Relaxed crystal structures

Li2VF5 (C2/c), relaxed in HSE06:
{"group": "C2/c", "cell": {"a": 10.093, "b": 5.045, "c": 7.162, "beta": 111.08}, "sites": [["Li", "8f", 0.1399, 0.4868, 0.2373], ["V", "4a", 0, 0, 0], ["F", "4e", 0, 0.8173, 0.25], ["F", "8f", 0.0835, 0.3207, 0.4535], ["F", "8f", 0.1813, 0.1482, 0.1467]]}
